Relaxed structures from a DFT study of BAs (F-43m); in tension along [110]

They can include metastable forms, forms that only their symmetry keeps from distorting, and reference structures, such as a clean host or a free molecule. Many lattices were held, and may come from another functional.

The crystal (BAs), relaxed in r2SCAN with its tensile strain held at 1% and its other strains free:
{"group": "Imm2", "cell": {"a": 3.384, "b": 3.418, "c": 4.774}, "sites": [["As", "2a", 0, 0, 0.7504], ["B", "2b", 0, 0.5, 0.9996]]}

The crystal (BAs), relaxed in r2SCAN with its tensile strain held at 2.5% and its other strains free:
{"group": "Imm2", "cell": {"a": 3.383, "b": 3.469, "c": 4.759}, "sites": [["As", "2a", 0, 0, 0.751], ["B", "2b", 0, 0.5, 0.999]]}

The crystal (BAs), relaxed in r2SCAN with its tensile strain held at 5% and its other strains free:
{"group": "Imm2", "cell": {"a": 3.381, "b": 3.553, "c": 4.731}, "sites": [["As", "2b", 0, 0.5, 0.7518], ["B", "2a", 0, 0, 0.9982]]}

The crystal (BAs), relaxed in r2SCAN with its tensile strain held at 7.5% and its other strains free:
{"group": "Imm2", "cell": {"a": 3.381, "b": 3.638, "c": 4.705}, "sites": [["As", "2a", 0, 0, 0.7525], ["B", "2b", 0, 0.5, 0.9975]]}

The crystal (BAs), relaxed in r2SCAN with its tensile strain held at 10% and its other strains free:
{"group": "Imm2", "cell": {"a": 3.38, "b": 3.723, "c": 4.675}, "sites": [["As", "2b", 0, 0.5, 0.753], ["B", "2a", 0, 0, 0.997]]}

The crystal (BAs), relaxed in r2SCAN with its tensile strain held at 12.5% and its other strains free:
{"group": "Imm2", "cell": {"a": 3.379, "b": 3.807, "c": 4.644}, "sites": [["As", "2a", 0, 0, 0.7536], ["B", "2b", 0, 0.5, 0.9964]]}

The crystal (BAs), relaxed in r2SCAN with its tensile strain held at 15% and its other strains free:
{"group": "Imm2", "cell": {"a": 3.379, "b": 3.892, "c": 4.612}, "sites": [["As", "2a", 0, 0, 0.754], ["B", "2b", 0, 0.5, 0.996]]}

The crystal (BAs), relaxed in r2SCAN with its tensile strain held at 17.5% and its other strains free:
{"group": "Imm2", "cell": {"a": 3.38, "b": 3.976, "c": 4.574}, "sites": [["As", "2b", 0, 0.5, 0.7545], ["B", "2a", 0, 0, 0.9955]]}

The crystal (BAs), relaxed in r2SCAN with its tensile strain held at 20% and its other strains free:
{"group": "Imm2", "cell": {"a": 3.379, "b": 4.061, "c": 4.535}, "sites": [["As", "2a", 0, 0, 0.7551], ["B", "2b", 0, 0.5, 0.9949]]}

The crystal (BAs), relaxed in r2SCAN with its tensile strain held at 22.5% and its other strains free:
{"group": "Imm2", "cell": {"a": 3.379, "b": 4.146, "c": 4.495}, "sites": [["As", "2b", 0, 0.5, 0.7555], ["B", "2a", 0, 0, 0.9945]]}

The crystal (BAs), relaxed in r2SCAN with its tensile strain held at 27.5% and its other strains free:
{"group": "Imm2", "cell": {"a": 3.378, "b": 4.315, "c": 4.395}, "sites": [["As", "2a", 0, 0, 0.7566], ["B", "2b", 0, 0.5, 0.9934]]}

The crystal (BAs), relaxed in r2SCAN with its tensile strain held at 30% and its other strains free:
{"group": "Imm2", "cell": {"a": 3.378, "b": 4.399, "c": 4.331}, "sites": [["As", "2b", 0, 0.5, 0.7574], ["B", "2a", 0, 0, 0.9926]]}

The crystal (BAs), relaxed in r2SCAN with its tensile strain held at 25% and its other strains free:
{"group": "Imm2", "cell": {"a": 3.378, "b": 4.23, "c": 4.448}, "sites": [["As", "2b", 0, 0.5, 0.756], ["B", "2a", 0, 0, 0.994]]}

The crystal (BAs), relaxed in PBEsol with its tensile strain held at 1% and its other strains free:
{"group": "Imm2", "cell": {"a": 3.37, "b": 3.404, "c": 4.754}, "sites": [["As", "2b", 0, 0.5, 0.7505], ["B", "2a", 0, 0, 0.9995]]}

The crystal (BAs), relaxed in PBEsol with its tensile strain held at 2.5% and its other strains free:
{"group": "Imm2", "cell": {"a": 3.369, "b": 3.455, "c": 4.737}, "sites": [["As", "2a", 0, 0, 0.7512], ["B", "2b", 0, 0.5, 0.9988]]}

The crystal (BAs), relaxed in PBEsol with its tensile strain held at 5% and its other strains free:
{"group": "Imm2", "cell": {"a": 3.368, "b": 3.539, "c": 4.704}, "sites": [["As", "2b", 0, 0.5, 0.7521], ["B", "2a", 0, 0, 0.9979]]}

The crystal (BAs), relaxed in PBEsol with its tensile strain held at 7.5% and its other strains free:
{"group": "Imm2", "cell": {"a": 3.365, "b": 3.623, "c": 4.672}, "sites": [["As", "2b", 0, 0.5, 0.753], ["B", "2a", 0, 0, 0.997]]}

The crystal (BAs), relaxed in PBEsol with its tensile strain held at 10% and its other strains free:
{"group": "Imm2", "cell": {"a": 3.366, "b": 3.708, "c": 4.637}, "sites": [["As", "2a", 0, 0, 0.7538], ["B", "2b", 0, 0.5, 0.9962]]}

The crystal (BAs), relaxed in PBEsol with its tensile strain held at 12.5% and its other strains free:
{"group": "Imm2", "cell": {"a": 3.365, "b": 3.792, "c": 4.598}, "sites": [["As", "2b", 0, 0.5, 0.7546], ["B", "2a", 0, 0, 0.9954]]}

The crystal (BAs), relaxed in PBEsol with its tensile strain held at 15% and its other strains free:
{"group": "Imm2", "cell": {"a": 3.365, "b": 3.876, "c": 4.55}, "sites": [["As", "2a", 0, 0, 0.7556], ["B", "2b", 0, 0.5, 0.9944]]}

The crystal (BAs), relaxed in PBEsol with its tensile strain held at 17.5% and its other strains free:
{"group": "Imm2", "cell": {"a": 3.366, "b": 3.96, "c": 4.503}, "sites": [["As", "2a", 0, 0, 0.7565], ["B", "2b", 0, 0.5, 0.9935]]}

The crystal (BAs), relaxed in PBEsol with its tensile strain held at 20% and its other strains free:
{"group": "Imm2", "cell": {"a": 3.366, "b": 4.045, "c": 4.448}, "sites": [["As", "2b", 0, 0.5, 0.7573], ["B", "2a", 0, 0, 0.9927]]}

The crystal (BAs), relaxed in PBEsol with its tensile strain held at 27.5% and its other strains free:
{"group": "Imm2", "cell": {"a": 3.363, "b": 4.298, "c": 4.237}, "sites": [["As", "2b", 0, 0.5, 0.7614], ["B", "2a", 0, 0, 0.9886]]}

The crystal (BAs), relaxed in PBEsol with its tensile strain held at 30% and its other strains free:
{"group": "Imm2", "cell": {"a": 3.361, "b": 4.382, "c": 4.159}, "sites": [["As", "2a", 0, 0, 0.7636], ["B", "2b", 0, 0.5, 0.9864]]}

The crystal (BAs), relaxed in PBEsol with its tensile strain held at 25% and its other strains free:
{"group": "Imm2", "cell": {"a": 3.364, "b": 4.213, "c": 4.314}, "sites": [["As", "2b", 0, 0.5, 0.7599], ["B", "2a", 0, 0, 0.9901]]}

The crystal (BAs), relaxed in PBEsol with its tensile strain held at 22.5% and its other strains free:
{"group": "Imm2", "cell": {"a": 3.365, "b": 4.129, "c": 4.386}, "sites": [["As", "2a", 0, 0, 0.7584], ["B", "2b", 0, 0.5, 0.9916]]}

The crystal (BAs), relaxed in RPBE with its tensile strain held at 1% and its other strains free:
{"group": "Imm2", "cell": {"a": 3.421, "b": 3.456, "c": 4.828}, "sites": [["As", "2b", 0, 0.5, 0.7504], ["B", "2a", 0, 0, 0.9996]]}

The crystal (BAs), relaxed in RPBE with its tensile strain held at 2.5% and its other strains free:
{"group": "Imm2", "cell": {"a": 3.42, "b": 3.507, "c": 4.812}, "sites": [["As", "2a", 0, 0, 0.751], ["B", "2b", 0, 0.5, 0.999]]}

The crystal (BAs), relaxed in RPBE with its tensile strain held at 5% and its other strains free:
{"group": "Imm2", "cell": {"a": 3.42, "b": 3.593, "c": 4.786}, "sites": [["As", "2a", 0, 0, 0.7517], ["B", "2b", 0, 0.5, 0.9983]]}

The crystal (BAs), relaxed in RPBE with its tensile strain held at 7.5% and its other strains free:
{"group": "Imm2", "cell": {"a": 3.418, "b": 3.679, "c": 4.758}, "sites": [["As", "2b", 0, 0.5, 0.7523], ["B", "2a", 0, 0, 0.9977]]}

The crystal (BAs), relaxed in RPBE with its tensile strain held at 10% and its other strains free:
{"group": "Imm2", "cell": {"a": 3.418, "b": 3.764, "c": 4.732}, "sites": [["As", "2b", 0, 0.5, 0.7529], ["B", "2a", 0, 0, 0.9971]]}

The crystal (BAs), relaxed in RPBE with its tensile strain held at 12.5% and its other strains free:
{"group": "Imm2", "cell": {"a": 3.418, "b": 3.85, "c": 4.703}, "sites": [["As", "2a", 0, 0, 0.7533], ["B", "2b", 0, 0.5, 0.9967]]}

The crystal (BAs), relaxed in RPBE with its tensile strain held at 15% and its other strains free:
{"group": "Imm2", "cell": {"a": 3.418, "b": 3.935, "c": 4.673}, "sites": [["As", "2a", 0, 0, 0.7537], ["B", "2b", 0, 0.5, 0.9963]]}

The crystal (BAs), relaxed in RPBE with its tensile strain held at 17.5% and its other strains free:
{"group": "Imm2", "cell": {"a": 3.417, "b": 4.021, "c": 4.638}, "sites": [["As", "2a", 0, 0, 0.7541], ["B", "2b", 0, 0.5, 0.9959]]}

The crystal (BAs), relaxed in RPBE with its tensile strain held at 20% and its other strains free:
{"group": "Imm2", "cell": {"a": 3.417, "b": 4.106, "c": 4.598}, "sites": [["As", "2b", 0, 0.5, 0.7546], ["B", "2a", 0, 0, 0.9954]]}

The crystal (BAs), relaxed in RPBE with its tensile strain held at 25% and its other strains free:
{"group": "Imm2", "cell": {"a": 3.416, "b": 4.277, "c": 4.517}, "sites": [["As", "2b", 0, 0.5, 0.7554], ["B", "2a", 0, 0, 0.9946]]}

The crystal (BAs), relaxed in RPBE with its tensile strain held at 27.5% and its other strains free:
{"group": "Imm2", "cell": {"a": 3.415, "b": 4.363, "c": 4.457}, "sites": [["As", "2a", 0, 0, 0.7559], ["B", "2b", 0, 0.5, 0.9941]]}

The crystal (BAs), relaxed in RPBE with its tensile strain held at 30% and its other strains free:
{"group": "Imm2", "cell": {"a": 3.416, "b": 4.448, "c": 4.396}, "sites": [["As", "2a", 0, 0, 0.7569], ["B", "2b", 0, 0.5, 0.9931]]}

The crystal (BAs), relaxed in RPBE with its tensile strain held at 22.5% and its other strains free:
{"group": "Imm2", "cell": {"a": 3.417, "b": 4.192, "c": 4.561}, "sites": [["As", "2b", 0, 0.5, 0.755], ["B", "2a", 0, 0, 0.995]]}
